Relaxed crystal structures

Li2HgGeTe4 (I-42m), relaxed in r2SCAN+rVV10:
{"group": "I-42m", "cell": {"a": 6.244, "c": 12.519}, "sites": [["Hg", "2a", 0, 0, 0], ["Ge", "2b", 0, 0, 0.5], ["Li", "4d", 0, 0.5, 0.25], ["Te", "8i", 0.2682, 0.2682, 0.1274]]}

K2HgTiTe4 (I-42m), relaxed in r2SCAN+rVV10:
{"group": "I-42m", "cell": {"a": 8.659, "c": 6.978}, "sites": [["Hg", "2a", 0, 0, 0], ["Ti", "2b", 0, 0, 0.5], ["K", "4c", 0, 0.5, 0], ["Te", "8i", 0.1734, 0.1734, 0.2744]]}

K8Hg2In5VTe16 (P-42m), relaxed in r2SCAN+rVV10:
{"group": "P-42m", "cell": {"a": 8.59, "c": 14.545}, "sites": [["V", "1a", 0, 0, 0], ["Hg", "2g", 0, 0, 0.2483], ["In", "1c", 0, 0, 0.5], ["In", "1d", 0.5, 0.5, 0], ["In", "1b", 0.5, 0.5, 0.5], ["In", "2h", 0.5, 0.5, 0.2539], ["K", "2e", 0.5, 0, 0], ["K", "2f", 0.5, 0, 0.5], ["K", "4m", 0, 0.5, 0.2529], ["Te", "4n", 0.1676, 0.1676, 0.1036], ["Te", "4n", 0.1778, 0.1778, 0.6266], ["Te", "4n", 0.3204, 0.3204, 0.3765], ["Te", "4n", 0.3243, 0.3243, 0.8727]]}

Rb8Hg2In5VTe16 (P-42m), relaxed in r2SCAN+rVV10:
{"group": "P-42m", "cell": {"a": 8.813, "c": 14.645}, "sites": [["V", "1a", 0, 0, 0], ["Hg", "2g", 0, 0, 0.2485], ["In", "1c", 0, 0, 0.5], ["In", "1d", 0.5, 0.5, 0], ["In", "1b", 0.5, 0.5, 0.5], ["In", "2h", 0.5, 0.5, 0.2531], ["Rb", "2e", 0.5, 0, 0], ["Rb", "2f", 0.5, 0, 0.5], ["Rb", "4m", 0, 0.5, 0.2511], ["Te", "4n", 0.1628, 0.1628, 0.1031], ["Te", "4n", 0.1727, 0.1727, 0.6267], ["Te", "4n", 0.3261, 0.3261, 0.3762], ["Te", "4n", 0.329, 0.329, 0.8734]]}

Rb8Hg2Al5VTe16 (P-42m), relaxed in r2SCAN+rVV10:
{"group": "P-42m", "cell": {"a": 8.798, "c": 14.102}, "sites": [["V", "1a", 0, 0, 0], ["Hg", "2g", 0, 0, 0.2484], ["Al", "1c", 0, 0, 0.5], ["Al", "1d", 0.5, 0.5, 0], ["Al", "1b", 0.5, 0.5, 0.5], ["Al", "2h", 0.5, 0.5, 0.2528], ["Rb", "2e", 0.5, 0, 0], ["Rb", "2f", 0.5, 0, 0.5], ["Rb", "4m", 0, 0.5, 0.2525], ["Te", "4n", 0.1651, 0.1651, 0.1041], ["Te", "4n", 0.1675, 0.1675, 0.6183], ["Te", "4n", 0.3393, 0.3393, 0.3756], ["Te", "4n", 0.3412, 0.3412, 0.8736]]}

Rb8Hg4InSn2VTe16 (P-42m), relaxed in r2SCAN+rVV10:
{"group": "P-42m", "cell": {"a": 8.79, "c": 14.671}, "sites": [["V", "1a", 0, 0, 0], ["Hg", "2g", 0, 0, 0.249], ["In", "1c", 0, 0, 0.5], ["Hg", "1d", 0.5, 0.5, 0], ["Hg", "1b", 0.5, 0.5, 0.5], ["Sn", "2h", 0.5, 0.5, 0.2525], ["Rb", "2e", 0.5, 0, 0], ["Rb", "2f", 0.5, 0, 0.5], ["Rb", "4m", 0, 0.5, 0.2505], ["Te", "4n", 0.1635, 0.1635, 0.1026], ["Te", "4n", 0.1731, 0.1731, 0.6263], ["Te", "4n", 0.3253, 0.3253, 0.3703], ["Te", "4n", 0.3279, 0.3279, 0.8692]]}

Rb8Hg4InVSi2Te16 (P-42m), relaxed in r2SCAN+rVV10:
{"group": "P-42m", "cell": {"a": 8.757, "c": 14.516}, "sites": [["V", "1a", 0, 0, 0], ["Hg", "2g", 0, 0, 0.2484], ["In", "1c", 0, 0, 0.5], ["Hg", "1d", 0.5, 0.5, 0], ["Hg", "1b", 0.5, 0.5, 0.5], ["Si", "2h", 0.5, 0.5, 0.2512], ["Rb", "2e", 0.5, 0, 0], ["Rb", "2f", 0.5, 0, 0.5], ["Rb", "4m", 0, 0.5, 0.2499], ["Te", "4n", 0.165, 0.165, 0.1025], ["Te", "4n", 0.1741, 0.1741, 0.6264], ["Te", "4n", 0.3375, 0.3375, 0.3586], ["Te", "4n", 0.3388, 0.3388, 0.8591]]}

Rb8Hg4AlVSi2Te16 (P-42m), relaxed in r2SCAN+rVV10:
{"group": "P-42m", "cell": {"a": 8.749, "c": 14.421}, "sites": [["V", "1a", 0, 0, 0], ["Hg", "2g", 0, 0, 0.2499], ["Al", "1c", 0, 0, 0.5], ["Hg", "1d", 0.5, 0.5, 0], ["Hg", "1b", 0.5, 0.5, 0.5], ["Si", "2h", 0.5, 0.5, 0.2513], ["Rb", "2e", 0.5, 0, 0], ["Rb", "2f", 0.5, 0, 0.5], ["Rb", "4m", 0, 0.5, 0.2519], ["Te", "4n", 0.165, 0.165, 0.1036], ["Te", "4n", 0.1671, 0.1671, 0.617], ["Te", "4n", 0.3371, 0.3371, 0.3588], ["Te", "4n", 0.338, 0.338, 0.8589]]}

K8Hg2In5VTe16 (Cmm2), relaxed in r2SCAN+rVV10:
{"group": "Cmm2", "cell": {"a": 12.06, "b": 12.059, "c": 14.699}, "sites": [["V", "2a", 0, 0, 0.0106], ["Hg", "2a", 0, 0, 0.2437], ["In", "2a", 0, 0, 0.4996], ["In", "2a", 0, 0, 0.7551], ["Hg", "2b", 0, 0.5, 0.0004], ["In", "2b", 0, 0.5, 0.2515], ["In", "2b", 0, 0.5, 0.4991], ["In", "2b", 0, 0.5, 0.7476], ["K", "4c", 0.25, 0.25, -0.0012], ["K", "4c", 0.25, 0.25, 0.2511], ["K", "4c", 0.25, 0.25, 0.5], ["K", "4c", 0.25, 0.25, 0.7501], ["Te", "4d", 0.1743, 0, 0.1097], ["Te", "4e", 0, 0.1761, 0.3743], ["Te", "4d", 0.176, 0, 0.629], ["Te", "4e", 0, 0.1649, 0.8918], ["Te", "4d", 0.3227, 0, 0.8693], ["Te", "4e", 0, 0.3217, 0.1295], ["Te", "4d", 0.3207, 0, 0.3765], ["Te", "4e", 0, 0.3209, 0.6225]]}

K8Hg2In5VTe16 (I-4m2), relaxed in r2SCAN+rVV10:
{"group": "I-4m2", "cell": {"a": 12.144, "c": 14.535}, "sites": [["V", "2a", 0, 0, 0], ["In", "2b", 0, 0, 0.5], ["Hg", "4e", 0, 0, 0.2445], ["In", "2c", 0, 0.5, 0.25], ["In", "2d", 0, 0.5, 0.75], ["In", "4f", 0, 0.5, 0.0017], ["K", "8g", 0.2564, 0.2564, 0], ["K", "8h", 0.2491, 0.7491, 0.25], ["Te", "8i", 0.1689, 0, 0.1023], ["Te", "8i", 0.1766, 0, 0.628], ["Te", "8i", 0.3226, 0, 0.3748], ["Te", "8i", 0.322, 0, 0.8743]]}
